Relaxed surfaces of WTaLiO6 (R3)

Miller indices refer to the conventional cell with roughly a = 5.2 Å, c = 13.6 Å. A slab's termination, or an adsorbate's site, needn't be the most stable one. Unless it was free, the lattice is the bulk crystal's, which may come from another functional.

A (01-15) slab (5 Li, 30 O, 5 Ta and 5 W atoms), relaxed in r2SCAN+rVV10 with the first 16 atoms held:
45
Lattice="5.1028 0 0 2.5514 8.654 0 0 0 26.1674" pbc="T T F"
Li 2.551 8.044 11.168
Ta 2.551 4.723 11.395
O 6.666 6.333 11.507
O 0.49 1.466 11.757
O 4.181 5.387 12.09
W 5.103 7.142 12.511
O 6.147 8.621 12.681
O 1.91 3.93 12.989
O 3.568 7.898 13.127
Li 5.103 4.283 13.488
Ta 5.103 0.962 13.716
O 4.114 2.572 13.827
O 5.593 6.359 14.077
O 1.63 1.626 14.411
W 2.551 3.381 14.831
O 3.596 4.86 15.002
O 2.717 5.37 6.574
O 3.782 7.77 7.825
W 2.68 6.35 7.97
O 6.124 7.019 8.168
O 4.464 2.612 8.468
Li 2.697 3.187 8.81
O 1.726 1.489 9.174
Ta 5.13 8.51 9.184
O 3.068 5.291 9.381
O 4.257 0.407 9.795
W 5.109 2.332 10.091
O 6.218 3.791 10.302
O 4.422 7.667 10.657
O 3.627 3.089 10.883
Li 5.16 8.632 15.016
O 4.492 0.203 15.346
O 6.14 4.096 15.515
Ta 5.05 5.733 16.141
O 4.163 7.483 16.232
O 3.182 2.622 16.413
O 6.716 6.541 16.714
W 2.625 7.974 17.307
O 0.915 1.098 17.601
O 4.507 5.005 17.653
Ta 2.615 1.744 17.973
O 3.678 0.211 18.149
O 3.167 7.191 18.735
Li 3.277 4.788 19.003
O 2.673 2.977 19.254

A (01-15) slab (8 Li, 48 O, 8 Ta and 8 W atoms), relaxed in r2SCAN+rVV10 with the first 27 atoms held:
72
Lattice="5.1028 0 0 2.5514 8.654 0 0 0 33.1281" pbc="T T F"
O 3.568 7.898 13.127
Li 5.103 4.283 13.488
Ta 5.103 0.962 13.716
O 4.114 2.572 13.827
O 5.593 6.359 14.077
O 1.63 1.626 14.411
W 2.551 3.381 14.831
O 3.596 4.86 15.002
O 4.461 0.169 15.31
O 6.119 4.137 15.447
Li 2.551 0.522 15.808
Ta 5.103 5.855 16.036
O 4.114 7.465 16.148
O 3.042 2.598 16.397
O 6.733 6.519 16.731
W 2.551 8.274 17.152
O 1.044 1.099 17.322
O 4.461 5.062 17.63
O 3.568 0.376 17.768
Li 2.551 5.415 18.129
Ta 2.551 2.094 18.356
O 1.563 3.704 18.468
O 3.042 7.491 18.717
O 4.181 2.758 19.051
W 5.103 4.513 19.472
O 6.147 5.992 19.642
O 1.91 1.301 19.95
O 2.663 5.391 6.568
O 3.741 7.762 7.845
W 2.637 6.34 7.984
O 6.083 7.004 8.196
O 4.421 2.626 8.485
Li 2.641 3.182 8.805
O 1.677 1.482 9.193
Ta 5.087 8.495 9.204
O 3.022 5.239 9.363
O 4.221 0.408 9.807
W 5.062 2.298 10.093
O 6.172 3.753 10.343
O 4.378 7.678 10.668
O 3.589 3.068 10.904
Li 2.521 8.14 11.295
Ta 2.52 4.689 11.391
O 6.631 6.347 11.487
O 5.512 1.418 11.796
O 4.148 5.414 12.088
W 5.096 7.12 12.523
O 6.104 8.607 12.734
O 1.903 3.967 13.026
O 3.584 5.294 20.149
Li 5.086 1.688 20.424
Ta 2.536 6.955 20.71
O 6.675 8.626 20.776
O 5.57 3.772 21.052
O 4.222 7.632 21.388
W 2.544 0.72 21.676
O 3.582 2.214 21.958
Li 5.132 5.919 22.013
O 1.919 6.25 22.298
O 1.033 1.461 22.408
Ta 5.04 3.023 23.107
O 4.134 4.786 23.23
O 5.691 8.642 23.325
O 1.586 3.908 23.676
W 2.636 5.272 24.34
O 4.535 2.297 24.63
O 3.499 7.041 24.574
Ta 5.185 7.759 24.891
O 6.256 6.227 25.114
O 3.137 4.461 25.762
Li 3.279 2.133 25.969
O 2.664 0.329 26.18
